Relaxed crystal structures

CeRuRh (Imma), relaxed in r2SCAN:
{"group": "Imma", "cell": {"a": 4.945, "b": 5.393, "c": 7.992}, "sites": [["Ce", "4e", 0, 0.25, 0.6277], ["Ru", "4c", 0.25, 0.25, 0.25], ["Rh", "4a", 0, 0, 0]]}

Tc6RuRh (P-6m2), relaxed in r2SCAN:
{"group": "P-6m2", "cell": {"a": 5.468, "c": 4.332}, "sites": [["Ru", "1a", 0, 0, 0], ["Rh", "1d", "1/3", "2/3", 0.5], ["Tc", "3j", 0.5043, 0.4957, 0], ["Tc", "3k", 0.8288, 0.1712, 0.5]]}

Tc6RuRh (P-6m2), relaxed in r2SCAN:
{"group": "P-6m2", "cell": {"a": 2.727, "c": 17.425}, "sites": [["Ru", "1a", 0, 0, 0], ["Rh", "1b", 0, 0, 0.5], ["Tc", "2h", "1/3", "2/3", 0.1229], ["Tc", "2g", 0, 0, 0.2509], ["Tc", "2h", "1/3", "2/3", 0.3741]]}

Tc6RuRh (Pmm2), relaxed in r2SCAN:
{"group": "Pmm2", "cell": {"a": 4.334, "b": 2.727, "c": 9.484}, "sites": [["Ru", "1a", 0, 0, 0], ["Tc", "1b", 0, 0.5, 0.2516], ["Tc", "1a", 0, 0, 0.5023], ["Tc", "1b", 0, 0.5, 0.755], ["Rh", "1c", 0.5, 0, 0.1715], ["Tc", "1d", 0.5, 0.5, 0.4166], ["Tc", "1c", 0.5, 0, 0.6683], ["Tc", "1d", 0.5, 0.5, 0.9181]]}

Ti6RuRh (Pm-3), relaxed in r2SCAN:
{"group": "Pm-3", "cell": {"a": 5.01}, "sites": [["Ti", "6f", 0.2499, 0, 0.5], ["Ru", "1a", 0, 0, 0], ["Rh", "1b", 0.5, 0.5, 0.5]]}

Tc6RuRh (P3m1), relaxed in r2SCAN:
{"group": "P3m1", "cell": {"a": 2.732, "c": 17.373}, "sites": [["Ru", "1a", 0, 0, 0], ["Tc", "1b", "1/3", "2/3", 0.1256], ["Tc", "1a", 0, 0, 0.2478], ["Rh", "1b", "1/3", "2/3", 0.3743], ["Tc", "1a", 0, 0, 0.5005], ["Tc", "1b", "1/3", "2/3", 0.6226], ["Tc", "1a", 0, 0, 0.7524], ["Tc", "1b", "1/3", "2/3", 0.8764]]}

Tc6RuRh (Amm2), relaxed in r2SCAN:
{"group": "Amm2", "cell": {"a": 4.338, "b": 5.447, "c": 9.481}, "sites": [["Ru", "2a", 0, 0, 0], ["Rh", "2a", 0, 0, 0.5023], ["Tc", "4d", 0, 0.2529, 0.2546], ["Tc", "2b", 0.5, 0, 0.1691], ["Tc", "2b", 0.5, 0, 0.6701], ["Tc", "4e", 0.5, 0.2518, 0.4189]]}

Zr2RuRh (Fm-3m), relaxed in r2SCAN:
{"group": "Fm-3m", "cell": {"a": 6.539}, "sites": [["Ru", "4a", 0, 0, 0], ["Rh", "4b", 0.5, 0.5, 0.5], ["Zr", "8c", 0.25, 0.25, 0.25]]}
